Relaxed structures: I-42d AgAlSe2(101) on I4/mmm Bi2O2Te(103)

3 cells of AgAlSe2(101) on 3 of Bi2O2Te(103), with [1-3-1] along [3-3-1]; the film is strained by −2.8% and −3.8% in the plane and +3.5% along its normal. The learned potential PET-MAD placed the film on the substrate, for up to three pairs of terminations. DFT then relaxed up to 6 Å on each side of the interface, with the rest of the substrate held and the rest of the film rigid, and the same atoms of each slab alone.

The interface (24 Ag, 24 Al, 48 Bi, 48 O, 48 Se and 24 Te atoms), relaxed in r2SCAN+rVV10:
216
Lattice="-5.9695 -8.714 0 5.9695 -8.714 0 0 0 57.6" pbc="T T F"
O -2.002 -10.822 6.952
O 1.978 -10.822 6.952
O -0.012 -2.108 6.952
Bi -2 -13.008 7.469
Bi 1.98 -13.008 7.469
Bi -0.01 -4.294 7.469
Te -0.007 -15.702 7.573
Te -1.997 -6.988 7.573
Te 1.983 -6.988 7.573
Bi -4.012 -9.978 7.727
Bi -0.033 -9.978 7.727
Bi 3.947 -9.978 7.727
O -0.009 -12.143 8.256
O -1.999 -3.429 8.256
O 1.98 -3.429 8.256
O -1.994 -13.392 9.668
O 1.986 -13.392 9.668
O -0.004 -4.678 9.668
Bi -3.977 -6.981 10.114
Bi 0.002 -6.981 10.114
Bi 3.982 -6.981 10.114
Te -1.982 -9.761 10.355
Te 1.998 -9.761 10.355
Te 0.008 -1.047 10.355
Bi -0.003 -12.592 10.608
Bi -1.993 -3.879 10.608
Bi 1.987 -3.879 10.608
O 0.002 -14.762 11.117
O -1.988 -6.049 11.117
O 1.992 -6.049 11.117
O -3.98 -7.472 12.537
O 0 -7.472 12.537
O 3.98 -7.472 12.537
Bi -3.98 -9.73 13.145
Bi 0 -9.73 13.145
Bi 3.98 -9.73 13.145
Te -1.99 -12.511 13.262
Te 1.99 -12.511 13.262
Te 0 -3.796 13.262
Bi 0 -15.291 13.379
Bi -1.99 -6.577 13.379
Bi 1.99 -6.577 13.379
O -1.99 -8.835 13.986
O 1.99 -8.835 13.986
O 0 -0.121 13.986
O -3.98 -10.198 15.436
O 0 -10.198 15.436
O 3.98 -10.198 15.436
Bi 0 -12.457 16.044
Bi -1.99 -3.743 16.044
Bi 1.99 -3.743 16.044
Te -3.98 -6.523 16.161
Te 0 -6.523 16.161
Te 3.98 -6.523 16.161
Bi -1.99 -9.303 16.278
Bi 1.99 -9.303 16.278
Bi 0 -0.589 16.278
O -1.99 -11.561 16.886
O 1.99 -11.561 16.886
O 0 -2.847 16.886
O 0 -12.925 18.335
O -1.99 -4.21 18.335
O 1.99 -4.21 18.335
Bi 0 -15.183 18.943
Bi -1.99 -6.469 18.943
Bi 1.99 -6.469 18.943
Te -3.98 -9.249 19.06
Te 0 -9.249 19.06
Te 3.98 -9.249 19.06
Bi -1.99 -12.029 19.177
Bi 1.99 -12.029 19.177
Bi 0 -3.315 19.177
O -1.99 -14.288 19.785
O 1.99 -14.288 19.785
O 0 -5.574 19.785
O 0 -15.651 21.234
O -1.99 -6.937 21.234
O 1.99 -6.937 21.234
Bi -1.99 -9.195 21.842
Bi 1.99 -9.195 21.842
Bi 0 -0.481 21.842
Te 0 -11.975 21.959
Te -1.99 -3.261 21.959
Te 1.99 -3.261 21.959
Bi -3.98 -6.042 22.076
Bi 0 -6.042 22.076
Bi 3.98 -6.042 22.076
O -3.98 -8.3 22.684
O 0 -8.3 22.684
O 3.98 -8.3 22.684
O -1.967 -9.652 24.128
O 1.955 -9.679 24.098
O 0.028 -0.937 24.095
Bi -2.02 -11.825 24.745
Te -0.003 -14.705 24.817
Bi 2.043 -12.035 24.849
Bi -0.002 -3.187 24.76
Bi 0.051 -8.832 24.914
Bi 3.965 -8.795 25.009
Bi -4.076 -8.676 25.01
Te -1.943 -5.951 25.057
Te 1.995 -5.968 25.093
O -0.068 -10.995 25.599
O 4.015 -11.016 25.565
O -3.962 -10.946 25.587
O -2.048 -12.353 27.024
O 2.026 -12.199 27.027
O 0.12 -3.759 27.009
Bi -1.763 -14.448 27.497
Te 2.05 -8.807 27.644
Bi 0.332 -5.821 27.557
Te 0.003 -0.14 27.578
Bi -4.067 -11.184 27.869
Bi -0.034 -11.221 27.885
Bi 3.861 -11.092 27.927
O 0.022 -13.458 28.28
Te -2.234 -8.772 28.251
Bi 2.004 -14.062 28.535
O 2.277 -5.489 28.762
O 2.457 -12.291 29.627
Se 0.367 -3.743 30.29
Se 0.677 -15.624 30.488
Al 2.266 -5.167 30.514
Se 0.388 -9.978 30.68
Al -3.286 -8.216 30.762
Se -1.66 -12.763 31.053
Al 2.285 -11.32 31.08
Se 4.133 -9.774 31.154
Se -1.548 -6.684 31.197
Al 0.127 -8.124 32.076
Al 0.002 -2.233 32.076
Al 0.05 -14.017 32.195
Se 1.983 -6.689 32.347
Se -3.935 -9.735 32.474
Se 1.883 -12.707 32.926
Ag -2.047 -11.48 33.306
Ag 3.737 -8.435 33.36
Ag -1.943 -5.489 33.452
Se -0.463 -15.297 34.13
Se -0.518 -9.312 34.059
Se -0.3 -3.509 34.071
Ag -4.433 -8.27 34.606
Ag 1.529 -5.4 34.592
Ag 1.337 -10.95 34.769
Se -2.566 -12.494 35.672
Se 3.404 -9.589 35.672
Se -2.566 -6.684 35.672
Al -0.775 -13.97 36.096
Al -0.775 -8.161 36.096
Al -0.775 -2.352 36.096
Se 1.061 -12.652 36.787
Se -4.908 -9.747 36.787
Se 1.061 -6.842 36.787
Al -3.081 -11.064 37.498
Al 2.889 -8.16 37.498
Al -3.081 -5.255 37.498
Se -1.285 -15.404 37.922
Se -1.285 -9.594 37.922
Se -1.285 -3.785 37.922
Ag 0.606 -11.15 38.885
Ag -5.364 -8.245 38.885
Ag 0.606 -5.341 38.885
Se 2.433 -9.367 39.504
Se -3.537 -6.462 39.504
Se 2.433 -3.557 39.504
Ag -1.688 -14.038 40.112
Ag 4.282 -11.134 40.112
Ag -1.688 -8.229 40.112
Se 0.203 -12.494 41.092
Se 0.203 -6.684 41.092
Se 0.203 -0.875 41.092
Al 1.994 -13.97 41.515
Al -3.975 -11.066 41.515
Al 1.994 -8.161 41.515
Se -2.139 -9.747 42.207
Se 3.83 -6.842 42.207
Se -2.139 -3.937 42.207
Al -0.312 -16.873 42.918
Al -0.312 -11.064 42.918
Al -0.312 -5.255 42.918
Se 1.484 -9.594 43.342
Se -4.485 -6.69 43.342
Se 1.484 -3.785 43.342
Ag 3.375 -11.15 44.305
Ag -2.595 -8.245 44.305
Ag 3.375 -5.341 44.305
Se -0.768 -12.271 44.924
Se 5.202 -9.367 44.924
Se -0.768 -6.462 44.924
Ag 1.081 -14.038 45.531
Ag 1.081 -8.229 45.531
Ag 1.081 -2.42 45.531
Se 2.978 -12.485 46.523
Se -2.992 -9.58 46.523
Se 2.978 -6.675 46.523
Al -1.186 -11.045 46.921
Al 4.783 -8.14 46.921
Al -1.186 -5.235 46.921
Se 0.691 -15.569 47.629
Se 0.691 -9.76 47.629
Se 0.691 -3.951 47.629
Al 2.478 -11.123 48.449
Al -3.492 -8.218 48.449
Al 2.478 -5.314 48.449
Se -1.546 -12.618 48.672
Se 4.423 -9.714 48.672
Se -1.547 -6.809 48.672
Ag 0.788 -13.661 49.374
Ag 0.788 -7.852 49.374
Ag 0.788 -2.043 49.374
Ag -2.423 -10.737 50.029
Ag 3.546 -7.832 50.029
Ag -2.423 -4.927 50.029
Se 2.028 -11.813 50.657
Se -3.942 -8.908 50.657
Se 2.028 -6.003 50.657

The strained slab of I-42d AgAlSe2(101) alone (24 Ag, 24 Al and 48 Se atoms), relaxed in r2SCAN+rVV10:
96
Lattice="-5.9695 -8.714 0 5.9695 -8.714 0 0 0 33.6" pbc="T T F"
Se 0.543 -15.518 6.623
Se 0.543 -9.708 6.623
Se 0.543 -3.899 6.623
Se -1.634 -12.59 7.435
Se 4.335 -9.685 7.435
Se -1.634 -6.781 7.435
Al 2.274 -10.715 7.721
Al -3.695 -7.811 7.721
Al 2.275 -4.906 7.721
Al 0.048 -13.994 8.336
Al 0.048 -8.185 8.336
Al 0.048 -2.375 8.336
Se 1.988 -12.676 8.934
Se -3.982 -9.772 8.934
Se 1.987 -6.867 8.934
Ag -1.975 -11.401 9.717
Ag 3.994 -8.496 9.717
Ag -1.975 -5.592 9.717
Se -0.386 -15.18 10.386
Se -0.387 -9.371 10.386
Se -0.386 -3.561 10.386
Ag 1.473 -11.138 10.97
Ag -4.496 -8.233 10.97
Ag 1.473 -5.329 10.97
Se -2.555 -12.522 11.991
Se 3.415 -9.617 11.991
Se -2.555 -6.713 11.991
Al -0.764 -13.998 12.414
Al -0.764 -8.189 12.414
Al -0.764 -2.38 12.414
Se 1.072 -12.68 13.106
Se -4.897 -9.775 13.106
Se 1.072 -6.87 13.106
Al -3.07 -11.092 13.817
Al 2.9 -8.188 13.817
Al -3.07 -5.283 13.817
Se -1.274 -15.432 14.241
Se -1.274 -9.622 14.241
Se -1.274 -3.813 14.241
Ag 0.617 -11.178 15.204
Ag -5.353 -8.274 15.204
Ag 0.617 -5.369 15.204
Se 2.444 -9.395 15.823
Se -3.526 -6.49 15.823
Se 2.444 -3.585 15.823
Ag -1.677 -14.066 16.43
Ag -1.677 -8.257 16.43
Ag -1.677 -2.448 16.43
Se 0.214 -12.522 17.41
Se 0.214 -6.713 17.41
Se 0.214 -0.903 17.41
Al 2.005 -13.998 17.834
Al -3.965 -11.094 17.834
Al 2.005 -8.189 17.834
Se -2.128 -9.775 18.526
Se 3.841 -6.87 18.526
Se -2.128 -3.965 18.526
Al -0.301 -16.901 19.237
Al -0.301 -11.092 19.237
Al -0.301 -5.283 19.237
Se 1.495 -9.622 19.66
Se -4.474 -6.718 19.66
Se 1.495 -3.813 19.66
Ag 3.386 -11.178 20.624
Ag -2.584 -8.274 20.624
Ag 3.386 -5.369 20.624
Se -0.757 -12.299 21.242
Se 5.213 -9.395 21.242
Se -0.757 -6.49 21.242
Ag 1.092 -14.066 21.85
Ag 1.092 -8.257 21.85
Ag 1.093 -2.448 21.85
Se 2.989 -12.513 22.842
Se -2.981 -9.608 22.842
Se 2.989 -6.703 22.842
Al -1.175 -11.073 23.239
Al 4.794 -8.168 23.239
Al -1.175 -5.263 23.239
Se 0.702 -15.597 23.947
Se 0.702 -9.788 23.947
Se 0.702 -3.979 23.947
Al 2.489 -11.151 24.768
Al -3.481 -8.246 24.768
Al 2.489 -5.342 24.768
Se -1.536 -12.646 24.991
Se 4.434 -9.742 24.991
Se -1.535 -6.837 24.991
Ag 0.799 -13.689 25.693
Ag 0.799 -7.88 25.693
Ag 0.799 -2.071 25.693
Ag -2.412 -10.765 26.347
Ag 3.557 -7.86 26.347
Ag -2.412 -4.955 26.347
Se 2.039 -11.841 26.975
Se -3.931 -8.936 26.975
Se 2.039 -6.032 26.975

The interface (24 Ag, 24 Al, 48 Bi, 48 O, 48 Se and 24 Te atoms), relaxed in r2SCAN+rVV10:
216
Lattice="-5.9695 -8.714 0 5.9695 -8.714 0 0 0 57.6" pbc="T T F"
O -2.002 -10.822 6.929
O 1.978 -10.822 6.929
O -0.012 -2.108 6.929
Bi -2 -13.008 7.446
Bi 1.98 -13.008 7.446
Bi -0.01 -4.294 7.446
Te -0.007 -15.702 7.55
Te -1.997 -6.988 7.55
Te 1.983 -6.988 7.55
Bi -4.012 -9.978 7.703
Bi -0.033 -9.978 7.703
Bi 3.947 -9.978 7.703
O -0.009 -12.143 8.232
O -1.999 -3.429 8.232
O 1.98 -3.429 8.232
O -1.994 -13.392 9.645
O 1.986 -13.392 9.645
O -0.004 -4.678 9.645
Bi -3.977 -6.981 10.09
Bi 0.002 -6.981 10.09
Bi 3.982 -6.981 10.09
Te -1.982 -9.761 10.331
Te 1.998 -9.761 10.331
Te 0.008 -1.047 10.331
Bi -0.003 -12.592 10.584
Bi -1.993 -3.879 10.584
Bi 1.987 -3.879 10.584
O 0.002 -14.762 11.093
O -1.988 -6.049 11.093
O 1.992 -6.049 11.093
O -3.98 -7.472 12.514
O 0 -7.472 12.514
O 3.98 -7.472 12.514
Bi -3.98 -9.73 13.121
Bi 0 -9.73 13.121
Bi 3.98 -9.73 13.121
Te -1.99 -12.511 13.238
Te 1.99 -12.511 13.238
Te 0 -3.796 13.238
Bi 0 -15.291 13.355
Bi -1.99 -6.577 13.355
Bi 1.99 -6.577 13.355
O -1.99 -8.835 13.963
O 1.99 -8.835 13.963
O 0 -0.121 13.963
O -3.98 -10.198 15.413
O 0 -10.198 15.413
O 3.98 -10.198 15.413
Bi 0 -12.457 16.02
Bi -1.99 -3.743 16.02
Bi 1.99 -3.743 16.02
Te -3.98 -6.523 16.138
Te 0 -6.523 16.138
Te 3.98 -6.523 16.138
Bi -1.99 -9.303 16.255
Bi 1.99 -9.303 16.255
Bi 0 -0.589 16.255
O -1.99 -11.561 16.862
O 1.99 -11.561 16.862
O 0 -2.847 16.862
O 0 -12.925 18.312
O -1.99 -4.21 18.312
O 1.99 -4.21 18.312
Bi 0 -15.183 18.92
Bi -1.99 -6.469 18.92
Bi 1.99 -6.469 18.92
Te -3.98 -9.249 19.037
Te 0 -9.249 19.037
Te 3.98 -9.249 19.037
Bi -1.99 -12.029 19.154
Bi 1.99 -12.029 19.154
Bi 0 -3.315 19.154
O -1.99 -14.288 19.762
O 1.99 -14.288 19.762
O 0 -5.574 19.762
O 0 -15.651 21.211
O -1.99 -6.937 21.211
O 1.99 -6.937 21.211
Bi -1.99 -9.195 21.819
Bi 1.99 -9.195 21.819
Bi 0 -0.481 21.819
Te 0 -11.975 21.936
Te -1.99 -3.261 21.936
Te 1.99 -3.261 21.936
Bi -3.98 -6.042 22.053
Bi 0 -6.042 22.053
Bi 3.98 -6.042 22.053
O -3.98 -8.3 22.661
O 0 -8.3 22.661
O 3.98 -8.3 22.661
O -2.02 -9.686 24.108
O 1.963 -9.709 24.061
O 0.053 -0.983 24.079
Bi -2.031 -11.848 24.648
Bi 1.995 -11.976 24.717
Bi 0.02 -3.166 24.673
Te 0.044 -14.714 24.813
Te 1.978 -5.991 24.852
Bi -4.023 -8.751 24.956
Bi 0.1 -8.784 24.974
Te -1.958 -6.039 25.004
Bi 3.921 -8.77 25.066
O -4.001 -11.028 25.543
O -0.008 -11.057 25.553
O 3.988 -11.062 25.578
O -2.01 -12.273 26.925
O 2.011 -12.373 27.033
O -0.016 -3.647 26.99
Te 2.013 -8.792 27.457
Bi 3.91 -5.734 27.454
Bi 0.004 -5.788 27.583
Te -0.064 -0.125 27.621
Bi 1.92 -14.483 27.812
Bi -0.02 -11.453 27.762
Bi 4.003 -11.416 27.811
Bi -4.007 -11.39 27.855
O -0.128 -13.597 28.221
Te -2.063 -8.788 28.206
O 2.054 -4.95 28.343
O -1.967 -4.944 28.411
Ag -0.078 -16.671 30.212
Se 0.595 -3.071 30.538
Ag -0.948 -10.15 30.557
Se 1.125 -8.599 30.619
Ag -1.241 -4.903 30.602
Se 1.562 -14.718 30.665
Ag -3.097 -8.358 30.767
Ag 2.3 -4.789 31.372
Ag 2.473 -10.449 31.643
Se -1.281 -12.257 32.071
Se 4.744 -9.135 32.22
Se -1.374 -6.613 32.462
Al 0.629 -13.646 32.559
Al 0.504 -1.996 32.633
Al 0.633 -7.837 32.763
Se -3.512 -9.449 33.179
Se 2.435 -12.307 33.348
Se 2.431 -6.412 33.416
Al -1.699 -10.79 33.969
Al 4.3 -7.717 34.078
Al -1.685 -4.918 34.05
Se 0.187 -15.026 34.457
Se 0.094 -9.341 34.53
Se 0.082 -3.416 34.475
Ag -3.873 -7.976 35.358
Ag 2.062 -10.81 35.462
Ag 1.997 -4.92 35.506
Se -2.095 -11.912 36.056
Se 3.874 -9.008 36.056
Se -2.095 -6.103 36.056
Ag -0.246 -13.679 36.664
Ag -0.246 -7.87 36.664
Ag -0.246 -2.061 36.664
Se 1.645 -12.135 37.644
Se -4.325 -9.23 37.644
Se 1.645 -6.325 37.644
Al -2.534 -10.707 38.067
Al 3.435 -7.802 38.067
Al -2.534 -4.897 38.067
Se -0.698 -15.197 38.759
Se -0.698 -9.388 38.759
Se -0.698 -3.579 38.759
Al 1.13 -10.705 39.47
Al -4.84 -7.801 39.47
Al 1.13 -4.896 39.47
Se -3.044 -12.14 39.894
Se 2.926 -9.235 39.894
Se -3.044 -6.331 39.894
Ag -1.153 -13.696 40.857
Ag -1.153 -7.886 40.857
Ag -1.153 -2.077 40.857
Se 0.674 -11.912 41.476
Se -5.296 -9.008 41.476
Se 0.674 -6.103 41.476
Ag 2.523 -13.679 42.083
Ag -3.447 -10.775 42.083
Ag 2.523 -7.87 42.083
Se -1.556 -15.039 43.063
Se -1.556 -9.23 43.063
Se -1.556 -3.421 43.063
Al 0.235 -16.516 43.487
Al 0.235 -10.707 43.487
Al 0.235 -4.897 43.487
Se 2.071 -9.388 44.178
Se -3.898 -6.483 44.178
Se 2.071 -3.578 44.178
Al -2.071 -13.61 44.89
Al 3.899 -10.705 44.89
Al -2.071 -7.8 44.89
Se -0.275 -12.14 45.313
Se -0.275 -6.331 45.313
Se -0.275 -0.521 45.313
Ag 1.673 -13.647 46.297
Ag -4.296 -10.743 46.297
Ag 1.673 -7.838 46.297
Se 3.522 -11.889 46.908
Se -2.448 -8.984 46.908
Se 3.522 -6.08 46.908
Ag -0.822 -10.976 47.568
Ag 5.148 -8.072 47.568
Ag -0.822 -5.167 47.568
Se 1.167 -15.171 48.353
Se 1.167 -9.361 48.353
Se 1.167 -3.552 48.353
Al 3.091 -10.697 48.968
Al -2.878 -7.792 48.968
Al 3.091 -4.888 48.968
Al 0.866 -13.217 49.575
Al 0.866 -7.407 49.575
Al 0.866 -1.598 49.575
Se -1.194 -12.184 49.847
Se 4.776 -9.279 49.847
Se -1.194 -6.375 49.847
Se 2.6 -12.219 50.68
Se -3.37 -9.314 50.68
Se 2.6 -6.41 50.68

The strained slab of I-42d AgAlSe2(101) alone (24 Ag, 24 Al and 48 Se atoms), relaxed in r2SCAN+rVV10:
96
Lattice="-5.9695 -8.714 0 5.9695 -8.714 0 0 0 33.6" pbc="T T F"
Se 1.067 -14.358 6.614
Se 1.067 -8.549 6.614
Se 1.068 -2.739 6.614
Ag -0.425 -16.219 7.221
Ag -0.424 -10.41 7.222
Ag -0.424 -4.6 7.223
Ag 2.329 -10.42 7.873
Ag -3.641 -7.515 7.873
Ag 2.329 -4.61 7.873
Se -1.327 -12.251 8.602
Se 4.643 -9.346 8.602
Se -1.327 -6.442 8.601
Al 0.616 -13.661 8.817
Al 0.617 -7.851 8.817
Al 0.617 -2.042 8.817
Se 2.404 -12.305 9.646
Se -3.565 -9.4 9.646
Se 2.404 -6.496 9.645
Al -1.692 -10.683 10.362
Al 4.278 -7.779 10.362
Al -1.691 -4.874 10.361
Se 0.117 -15.026 10.74
Se 0.117 -9.217 10.741
Se 0.117 -3.407 10.741
Ag 1.998 -10.783 11.753
Ag -3.972 -7.878 11.754
Ag 1.998 -4.974 11.753
Se -2.104 -11.919 12.356
Se 3.865 -9.014 12.356
Se -2.104 -6.11 12.356
Ag -0.255 -13.686 12.963
Ag -0.255 -7.877 12.963
Ag -0.255 -2.067 12.963
Se 1.636 -12.141 13.943
Se -4.334 -9.237 13.943
Se 1.636 -6.332 13.943
Al -2.543 -10.713 14.367
Al 3.426 -7.809 14.367
Al -2.543 -4.904 14.367
Se -0.707 -15.204 15.059
Se -0.707 -9.395 15.059
Se -0.707 -3.585 15.059
Al 1.121 -10.712 15.77
Al -4.849 -7.807 15.77
Al 1.121 -4.903 15.77
Se -3.053 -12.147 16.193
Se 2.917 -9.242 16.193
Se -3.053 -6.337 16.193
Ag -1.162 -13.702 17.157
Ag -1.162 -7.893 17.157
Ag -1.162 -2.084 17.157
Se 0.665 -11.919 17.776
Se -5.305 -9.014 17.776
Se 0.665 -6.11 17.776
Ag 2.514 -13.686 18.383
Ag -3.456 -10.781 18.383
Ag 2.514 -7.877 18.383
Se -1.565 -15.046 19.363
Se -1.565 -9.237 19.363
Se -1.565 -3.428 19.363
Al 0.226 -16.523 19.787
Al 0.226 -10.713 19.787
Al 0.226 -4.904 19.787
Se 2.062 -9.395 20.478
Se -3.907 -6.49 20.478
Se 2.062 -3.585 20.478
Al -2.08 -13.616 21.189
Al 3.89 -10.712 21.189
Al -2.08 -7.807 21.189
Se -0.284 -12.147 21.613
Se -0.284 -6.337 21.613
Se -0.284 -0.528 21.613
Ag 1.664 -13.654 22.597
Ag -4.306 -10.749 22.597
Ag 1.664 -7.845 22.597
Se 3.513 -11.896 23.208
Se -2.457 -8.991 23.208
Se 3.513 -6.086 23.208
Ag -0.831 -10.983 23.868
Ag 5.138 -8.078 23.868
Ag -0.831 -5.174 23.868
Se 1.158 -15.177 24.653
Se 1.158 -9.368 24.653
Se 1.158 -3.559 24.653
Al 3.082 -10.704 25.267
Al -2.887 -7.799 25.267
Al 3.082 -4.894 25.267
Al 0.857 -13.223 25.875
Al 0.857 -7.414 25.875
Al 0.857 -1.605 25.875
Se -1.203 -12.191 26.146
Se 4.767 -9.286 26.146
Se -1.203 -6.381 26.146
Se 2.591 -12.226 26.979
Se -3.379 -9.321 26.979
Se 2.591 -6.416 26.979
